Relaxed crystal structures

FeO(OH) (Pca21), relaxed in r2SCAN+rVV10:
{"group": "Pca2_1", "cell": {"a": 4.985, "b": 4.994, "c": 5.021}, "sites": [["Fe", "4a", 0.0132, 0.2313, 0], ["O", "4a", 0.1446, 0.1035, 0.3357], ["O", "4a", 0.1492, 0.6043, 0.1223], ["H", "4a", 0.0301, 0.7172, 0.0049]]}

MnFeO3(OH) (Pm), relaxed in r2SCAN+rVV10:
{"group": "Pm", "cell": {"a": 4.393, "b": 2.891, "c": 4.697, "beta": 91.69}, "sites": [["Fe", "1a", 0.265, 0, 0], ["Mn", "1b", 0.7389, 0.5, 0.5194], ["O", "1a", 0.5212, 0, 0.349], ["O", "1b", 0.5007, 0.5, 0.8367], ["O", "1a", 0.9683, 0, 0.6714], ["O", "1b", 0.9875, 0.5, 0.1737], ["H", "1b", 0.8079, 0.5, 0.0381]]}

MnFeO3(OH) (Pc), relaxed in r2SCAN+rVV10:
{"group": "Pc", "cell": {"a": 4.391, "b": 5.517, "c": 4.907, "beta": 90.27}, "sites": [["Mn", "2a", 0, 0.1273, 0.25], ["Fe", "2a", 0.5277, 0.6678, 0.2718], ["O", "2a", 0.2426, 0.3833, 0.4251], ["O", "2a", 0.7552, 0.3796, 0.1046], ["O", "2a", 0.2302, 0.8881, 0.4331], ["O", "2a", 0.7724, 0.8922, 0.0734], ["H", "2a", 0.0667, 0.4773, 0.4989]]}

NiFeO3(OH) (Pc), relaxed in r2SCAN+rVV10:
{"group": "Pc", "cell": {"a": 4.329, "b": 5.438, "c": 4.879, "beta": 90.02}, "sites": [["Ni", "2a", 0, 0.1294, 0.25], ["Fe", "2a", 0.523, 0.6685, 0.2656], ["O", "2a", 0.2387, 0.3817, 0.4222], ["O", "2a", 0.7505, 0.3839, 0.0964], ["O", "2a", 0.2293, 0.8869, 0.4258], ["O", "2a", 0.7725, 0.8937, 0.0727], ["H", "2a", 0.057, 0.4765, 0.496]]}

CoFeO2(OH)2 (P21/c), relaxed in r2SCAN+rVV10:
{"group": "P2_1/c", "cell": {"a": 5.837, "b": 4.246, "c": 5.552, "beta": 120.61}, "sites": [["Fe", "2a", 0, 0, 0], ["Co", "2b", 0.5, 0, 0], ["O", "4e", 0.1813, 0.2555, 0.3473], ["O", "4e", 0.66, 0.2228, 0.3505], ["H", "4e", 0.7257, 0.0248, 0.4788]]}

MnFeO3(OH) (C2/m), relaxed in r2SCAN+rVV10:
{"group": "C2/m", "cell": {"a": 9.391, "b": 5.774, "c": 4.347, "beta": 91.63}, "sites": [["Mn", "2a", 0, 0, 0], ["Mn", "2b", 0, 0.5, 0], ["Fe", "4f", 0.25, 0.25, 0.5], ["O", "4i", 0.1677, 0, 0.7596], ["O", "4i", 0.6724, 0, 0.7754], ["O", "8j", 0.0777, 0.2523, 0.2304], ["H", "4i", 0.7421, 0, 0.9704]]}

MnFeO3(OH) (P2), relaxed in r2SCAN+rVV10:
{"group": "P2", "cell": {"a": 4.38, "b": 5.518, "c": 4.891, "beta": 90.5}, "sites": [["Mn", "1a", 0, 0.128, 0], ["Mn", "1b", 0, 0.8684, 0.5], ["Fe", "1c", 0.5, 0.6814, 0], ["Fe", "1d", 0.5, 0.344, 0.5], ["O", "2e", 0.2321, 0.3928, 0.1659], ["O", "2e", 0.7577, 0.6263, 0.3351], ["O", "2e", 0.2297, 0.8992, 0.18], ["O", "2e", 0.2312, 0.116, 0.6817], ["H", "2e", 0.0482, 0.4874, 0.2368]]}

CoFeO3(OH) (C2/m), relaxed in r2SCAN+rVV10:
{"group": "C2/m", "cell": {"a": 9.094, "b": 5.787, "c": 4.269, "beta": 93.88}, "sites": [["Co", "2a", 0, 0, 0], ["Co", "2b", 0, 0.5, 0], ["Fe", "4f", 0.25, 0.25, 0.5], ["O", "4i", 0.1685, 0, 0.731], ["O", "4i", 0.6676, 0, 0.7707], ["O", "8j", 0.0833, 0.2512, 0.2322], ["H", "4i", 0.7391, 0, 0.9649]]}

FeCrO2(OH)2 (P21/c), relaxed in r2SCAN+rVV10:
{"group": "P2_1/c", "cell": {"a": 5.954, "b": 4.318, "c": 5.702, "beta": 121.27}, "sites": [["Fe", "2a", 0, 0, 0], ["Cr", "2b", 0.5, 0, 0], ["O", "4e", 0.1774, 0.2489, 0.3478], ["O", "4e", 0.669, 0.2219, 0.3565], ["H", "4e", 0.7392, 0.0268, 0.4843]]}
